Relaxed structures from a DFT study of the aqueous cleavage of the Zr-N bond of ZrF3-NHZr(OH)3 (a cluster model of the oxidised surface of a nitride of Zr) by F⁻; 3 further explicit waters

They can include metastable forms and fragments. Learned potentials proposed many of the starting structures.

The reactants' complex (4 F, 10 H, 1 N, 6 O and 2 Zr atoms, charge -1, singlet), relaxed in B3LYP-D4 in a continuum of water:
23
pbc="F F F"
O 0.829 1.979 -0.997
Zr -0.673 0.705 -1.499
O -2.126 1.82 -0.686
O -1.351 0.471 -3.346
N -1.216 -0.815 0.008
Zr -0.362 -0.531 2.161
F -1.267 1.291 1.972
F -1.916 -1.568 2.849
F 0.26 -0.058 4.018
F 2.696 -1.134 -0.009
O 0.883 -2.057 1.791
O 1.404 0.64 1.296
O 1.058 -0.722 -1.822
H 0.633 2.924 -0.906
H -2.095 1.901 0.286
H -1.042 0.879 -4.168
H -2.237 -0.82 0.105
H 1.613 -1.98 1.141
H -0.955 -1.758 -0.292
H 1.219 1.318 0.597
H 2.03 -0.001 0.836
H 0.857 -1.57 -2.246
H 1.757 -0.914 -1.088

The products' complex (4 F, 10 H, 1 N, 6 O and 2 Zr atoms, charge -1, singlet), relaxed in B3LYP-D4 in a continuum of water:
23
pbc="F F F"
O 0.184 -0.993 -1.194
Zr 0.75 -0.971 0.735
O 2.194 -2.377 0.636
O 1.848 0.772 0.455
N -0.841 -2.764 1.034
Zr -0.517 2.531 -2.383
F 0.095 2.8 -4.278
F -1.705 2.23 -0.734
F -1.197 4.405 -2.388
F -1.212 0.725 -2.949
O 1.2 2.435 -1.48
O -1.239 0.262 0.944
O 0.656 -0.791 2.761
H -0.41 -0.51 -1.792
H 2.617 -2.811 1.39
H 2.245 1.221 1.214
H -0.865 -3.4 0.232
H -1.423 0.62 1.826
H -0.639 -3.339 1.857
H -1.428 0.994 0.304
H 1.469 1.813 -0.735
H -1.795 -2.413 1.153
H 0.015 -0.44 3.391

An intermediate (4 F, 10 H, 1 N, 6 O and 2 Zr atoms, charge -1, singlet), relaxed in B3LYP-D4 in a continuum of water:
23
pbc="F F F"
O 0.952 2.603 -1.216
Zr -0.229 1 -1.403
O -1.468 -0.947 -1.165
O -2.028 1.781 -1.919
N 1.193 -0.396 -0.276
Zr 1.061 -1.56 1.7
F 0.857 -2.752 3.32
F 1.891 -3.1 0.67
F -0.813 -2.116 1.053
F 2.88 -0.901 2.237
O 0.184 0.114 2.583
O 0.398 0.42 -3.21
O -1.006 1.411 0.719
H 1.015 3.271 -0.521
H -1.314 -1.456 -0.327
H -2.894 1.665 -1.504
H 2.044 0.173 -0.194
H 0.662 0.716 3.171
H 1.436 -1.103 -0.979
H 0.143 -0.272 -3.833
H -2.428 -0.856 -1.266
H -0.571 0.928 1.504
H -1.964 1.376 0.856

A reactant or product on its own (3 F, 4 H, 1 N, 3 O and 2 Zr atoms, singlet), relaxed in B3LYP-D4 in a continuum of water:
13
pbc="F F F"
O 0.91 1.63 2.292
Zr 0.044 0.12 1.326
O 1.282 -1.317 0.774
O -1.541 -0.437 2.387
N -0.583 0.78 -0.55
Zr -0.047 -0.054 -2.295
F 1.909 0.024 -2.418
F -0.896 0.964 -3.727
F -0.626 -1.928 -2.252
H 1.824 1.933 2.192
H 1.152 -2.274 0.7
H -2.24 -1.053 2.127
H -1.188 1.612 -0.557

A reactant or product on its own (4 F and 1 Zr atoms, singlet), relaxed in B3LYP-D4 in a continuum of water:
5
pbc="F F F"
F 0.477 1.054 1.573
Zr 0.005 0.007 0.017
F 1.463 -0.004 -1.251
F -0.401 -1.814 0.522
F -1.544 0.757 -0.862

A reactant or product on its own (5 H, 1 N, 3 O and 1 Zr atoms, singlet), relaxed in B3LYP-D4 in a continuum of water:
10
pbc="F F F"
N -1.681 -0.225 0.005
Zr 0.607 0.172 0.065
O 1.585 -1.41 0.855
O 0.767 1.619 1.166
O 1.312 0.626 -1.773
H -2.062 -0.425 0.936
H -2.203 0.583 -0.354
H 1.989 -1.422 1.735
H -1.929 -1.023 -0.591
H 1.614 1.505 -2.043
